Relaxed surfaces of CuB3S3Se (C2/m)

Miller indices refer to the conventional cell with roughly a = 16.5 Å, b = 3.2 Å, c = 9.1 Å, beta = 92.4°. A slab's termination, or an adsorbate's site, needn't be the most stable one. Unless it was free, the lattice is the bulk crystal's, which may come from another functional.

A (001) slab (12 B, 4 Cu, 12 S and 4 Se atoms), relaxed in r2SCAN with the first 15 atoms held:
32
Lattice="3.1946 0 0 -1.5973 8.2409 0 0 0 31.1047" pbc="T T F"
S 0 6.604 11.64
B 1.597 7.809 11.601
S 1.597 1.637 13.049
B 0 0.432 13.088
Cu 0 5.941 13.864
S 1.597 7.494 14.544
B 1.597 2.619 14.706
Se 0 3.853 14.939
B 0 0.276 16.166
S 1.597 1.453 16.235
S 0 6.401 17.55
B 1.597 7.577 17.619
Se 1.597 4.001 18.846
B 0 5.234 19.078
S 0 0.36 19.241
S 1.597 1.567 6.51
B 0 0.881 7.252
S 0 6.846 8.428
B 1.597 8.027 8.549
Se 1.597 4.408 9.697
B 0 5.65 9.944
S 0 0.774 10.178
Cu 1.597 2.342 10.828
Cu 1.597 1.893 19.859
S 0 6.219 20.747
B 1.597 7.424 20.712
S 1.597 1.281 22.074
B 0 0.024 22.23
B 1.597 2.672 23.232
Cu 0 5.858 23.154
S 1.597 7.299 23.803
Se 0 3.545 23.94

A (110) slab (24 B, 8 Cu, 24 S and 8 Se atoms), relaxed in r2SCAN:
64
Lattice="8.3943 0 0 -0.3805 9.0961 0 0 0 26.0685" pbc="T T F"
S 1.837 0.713 7.118
S 1.58 3.901 7.086
Se 4.39 6.665 7.474
B 2.409 2.396 7.597
S -0.168 6.777 7.707
Cu 2.843 8.277 7.701
S 7.551 2.149 8.004
B 0.32 0.708 8.347
B 0.158 3.762 8.384
B 7.665 5.233 8.504
B 7.562 8.274 8.487
Se 3.783 2.638 9.038
B 5.077 6.715 9.32
Cu 5.845 1.534 9.405
S 6.059 8.361 9.633
S 6.207 5.178 9.651
S 1.224 0.747 10.222
S 1.046 3.871 10.211
B 2.243 2.382 10.402
Cu 1.871 7.933 10.495
Se 3.61 6.449 10.719
S 6.988 2.177 11.346
B 7.128 5.249 11.414
S -0.201 6.878 11.43
B 6.983 8.335 11.395
B 8.179 0.741 11.57
B 8.03 3.782 11.558
Se 3.163 2.547 12.207
B 4.535 6.69 12.524
Cu 5.247 1.543 12.73
S 5.698 5.184 12.74
S 5.516 8.336 12.721
S 0.674 0.684 13.347
S 0.492 3.835 13.328
Cu 0.943 7.476 13.338
B 1.656 2.33 13.545
Se 3.028 6.473 13.862
B 6.554 5.238 14.51
B 6.406 8.279 14.499
S 6.391 2.142 14.639
B 7.601 0.685 14.673
B 7.457 3.771 14.655
S 7.596 6.842 14.722
Se 2.58 2.57 15.35
Cu 4.319 1.087 15.573
B 3.947 6.638 15.667
S 4.966 8.272 15.846
S 5.144 5.149 15.858
S 0.131 0.659 16.436
S -0.017 3.842 16.418
B 1.113 2.305 16.748
Cu 0.346 7.486 16.664
Se 2.407 6.382 17.031
B 7.023 0.746 17.581
B 6.919 3.787 17.565
B 6.032 5.258 17.685
B 5.87 8.312 17.722
S 7.033 6.871 18.064
Cu 3.347 0.743 18.367
S 6.358 2.243 18.362
B 3.782 6.623 18.472
Se 1.801 2.355 18.594
S 4.61 5.119 18.983
S 4.354 8.307 18.951

A (001) slab (12 B, 4 Cu, 12 S and 4 Se atoms), relaxed in r2SCAN with the first 16 atoms held:
32
Lattice="3.1946 0 0 -1.5973 8.2409 0 0 0 31.5558" pbc="T T F"
Se 1.597 4.388 12.052
B 0 5.622 12.284
S 0 0.747 12.447
Cu 1.597 2.3 13.126
S 0 6.604 13.942
B 1.597 7.809 13.902
B 0 0.432 15.39
S 1.597 1.637 15.35
Cu 0 5.941 16.166
S 1.597 7.494 16.845
B 1.597 2.619 17.008
Se 0 3.853 17.241
B 0 0.276 18.467
S 1.597 1.453 18.536
S 0 6.401 19.852
B 1.597 7.577 19.921
Se 0 4.102 7.58
S 1.597 7.858 7.766
B 1.597 3.208 8.28
Cu 0 6.412 8.388
B 0 0.632 9.328
S 1.597 1.851 9.456
S 0 6.803 10.749
B 1.597 7.999 10.829
Se 1.597 4.069 21.283
S 0 0.391 21.502
B 0 5.325 21.471
Cu 1.597 1.906 22.32
B 1.597 7.498 23.017
S 0 6.319 23.12
B 0 0.538 24.129
S 1.597 1.445 24.647

A (010) slab (42 B, 14 Cu, 42 S and 14 Se atoms), relaxed in r2SCAN:
112
Lattice="9.104 0 0 0.7016 16.4669 0 0 0 23.7238" pbc="T T F"
S 2.28 0.156 6.529
S 7.526 16.311 6.529
Se 6.853 3.73 6.868
Se 2.953 12.737 6.868
S 0.953 6.537 7.085
S 4.136 6.642 7.069
S 5.669 9.825 7.069
S 8.853 9.93 7.085
B 5.315 0.372 7.401
B 8.351 0.383 7.363
B 2.585 5.824 7.443
B 7.22 10.643 7.443
B 1.454 16.084 7.363
B 4.491 16.095 7.401
Cu 8.119 5.535 7.514
Cu 1.687 10.932 7.514
S 7.232 7.553 8.441
S 2.574 8.913 8.441
B 6.827 2.809 8.597
B 1.084 7.78 8.607
B 4.158 7.794 8.626
B 5.648 8.673 8.626
B 8.721 8.687 8.607
B 2.978 13.657 8.597
S 5.271 1.654 8.745
S 8.413 1.665 8.744
Se 2.847 4.244 8.658
Se 6.958 12.222 8.658
S 1.393 14.802 8.744
S 4.535 14.813 8.745
Cu 1.281 2.604 8.996
Cu 8.525 13.863 8.996
Cu 7.744 6.129 10.131
Cu 2.061 10.338 10.131
S 2.23 0.697 10.175
Se 6.725 3.994 10.248
Se 3.081 12.473 10.248
S 7.576 15.77 10.175
B 5.3 0.431 10.321
B 8.37 0.442 10.312
B 2.62 5.552 10.273
S 1.009 6.606 10.257
S 4.171 6.662 10.266
S 5.635 9.805 10.266
S 8.797 9.861 10.257
B 7.185 10.915 10.273
B 1.436 16.025 10.312
B 4.506 16.036 10.321
S 5.303 1.621 11.862
S 8.443 1.647 11.862
Cu 1.665 2.205 11.862
B 6.862 2.762 11.862
Se 2.778 4.293 11.862
S 7.225 7.544 11.862
B 1.083 7.773 11.862
B 4.151 7.802 11.862
B 5.655 8.665 11.862
B 8.723 8.694 11.862
S 2.581 8.923 11.862
Se 7.028 12.174 11.862
B 2.944 13.705 11.862
Cu 8.141 14.262 11.862
S 1.363 14.82 11.862
S 4.502 14.846 11.862
B 5.3 0.431 13.403
B 8.37 0.442 13.412
B 1.436 16.025 13.412
B 4.506 16.036 13.403
S 2.23 0.697 13.548
Se 6.725 3.994 13.476
B 2.62 5.552 13.451
S 1.009 6.606 13.467
S 4.171 6.662 13.458
S 5.635 9.805 13.458
S 8.797 9.861 13.467
B 7.185 10.915 13.451
Se 3.081 12.473 13.476
S 7.576 15.77 13.548
Cu 7.744 6.129 13.593
Cu 2.061 10.338 13.593
Cu 1.281 2.604 14.728
Cu 8.525 13.863 14.728
S 5.271 1.654 14.978
S 8.413 1.665 14.98
S 1.393 14.802 14.98
S 4.535 14.813 14.978
B 6.827 2.809 15.127
Se 2.847 4.244 15.066
B 1.084 7.78 15.117
B 4.158 7.794 15.098
B 5.648 8.673 15.098
B 8.721 8.687 15.117
Se 6.958 12.222 15.066
B 2.978 13.657 15.127
S 7.232 7.553 15.283
S 2.574 8.913 15.283
Cu 8.119 5.535 16.21
Cu 1.687 10.932 16.21
B 5.315 0.372 16.323
B 2.585 5.824 16.281
B 7.22 10.643 16.281
B 4.491 16.095 16.323
B 8.351 0.383 16.361
B 1.454 16.084 16.361
S 0.953 6.537 16.639
S 8.853 9.93 16.639
S 4.136 6.642 16.655
S 5.669 9.825 16.655
Se 6.853 3.73 16.856
Se 2.953 12.737 16.856
S 2.28 0.156 17.195
S 7.526 16.311 17.195

A (100) slab (12 B, 4 Cu, 12 S and 4 Se atoms), relaxed in r2SCAN:
32
Lattice="3.1946 0 0 0 9.104 0 0 0 30.2927" pbc="T T F"
Se 0 2.261 6.991
B 1.597 2.295 8.218
Cu 1.597 7.586 9.064
S 1.597 0.693 9.361
S 1.597 3.858 9.358
S 0 6.86 10.42
B 0 3.828 10.545
B 0 0.743 10.556
B 0 5.278 11.481
B 0 8.406 11.505
S 0 2.258 11.657
S 1.597 5.272 12.655
S 1.597 8.487 12.703
Cu 1.597 1.67 13.23
B 1.597 6.86 13.747
Se 0 6.681 14.988
Se 1.597 2.774 15.305
B 0 2.595 16.545
Cu 0 7.785 17.063
S 0 0.968 17.589
S 0 4.182 17.637
S 1.597 7.197 18.635
B 1.597 1.049 18.788
B 1.597 4.177 18.812
B 1.597 5.627 19.747
B 1.597 8.712 19.736
S 1.597 2.595 19.873
S 0 5.596 20.935
S 0 8.762 20.932
Cu 0 1.869 21.229
B 0 7.16 22.075
Se 1.597 7.194 23.301

A (001) slab (24 B, 8 Cu, 24 S and 8 Se atoms), relaxed in r2SCAN:
64
Lattice="3.1946 0 0 0 16.4818 0 0 0 33.7847" pbc="T T F"
S 1.597 1.509 6.49
B 0 0.798 7.212
S 1.597 14.986 8.376
B 0 16.163 8.487
Se 0 12.554 9.706
Se 1.597 4.419 9.787
B 1.597 13.797 9.901
S 1.597 8.871 10.043
S 0 0.686 10.111
B 0 5.242 10.556
Cu 1.597 2.215 10.733
Cu 0 10.345 10.651
B 1.597 7.867 11.593
S 1.597 14.786 11.584
B 0 15.99 11.57
S 0 6.61 11.739
B 0 0.395 13.046
S 1.597 1.61 13
B 1.597 8.701 13.107
S 0 9.896 13.066
Cu 1.597 14.146 13.826
Cu 0 5.997 13.973
S 0 15.711 14.505
S 1.597 7.532 14.582
B 1.597 2.601 14.663
B 0 10.855 14.727
Se 0 3.833 14.895
Se 1.597 12.092 14.961
B 0 0.258 16.124
S 1.597 1.436 16.191
B 1.597 8.541 16.212
S 0 9.712 16.276
S 1.597 14.623 17.509
S 0 6.417 17.593
B 0 15.794 17.573
B 1.597 7.596 17.66
Se 0 12.243 18.824
Se 1.597 4.02 18.89
B 0 5.252 19.122
B 1.597 13.48 19.057
S 0 0.321 19.203
S 1.597 8.624 19.28
Cu 1.597 1.856 19.812
Cu 0 10.189 19.959
B 1.597 7.459 20.739
S 1.597 14.439 20.718
B 0 15.635 20.678
S 0 6.243 20.785
S 1.597 1.243 22.046
B 1.597 8.345 22.214
S 0 9.549 22.2
B 0 16.469 22.192
Cu 0 5.638 23.052
Cu 1.597 13.99 23.134
B 1.597 2.611 23.229
S 1.597 7.167 23.673
S 0 15.464 23.742
B 0 10.538 23.884
Se 0 3.434 23.998
Se 1.597 11.781 24.079
B 1.597 8.172 25.298
S 0 9.35 25.409
B 1.597 7.056 26.573
S 0 6.345 27.295
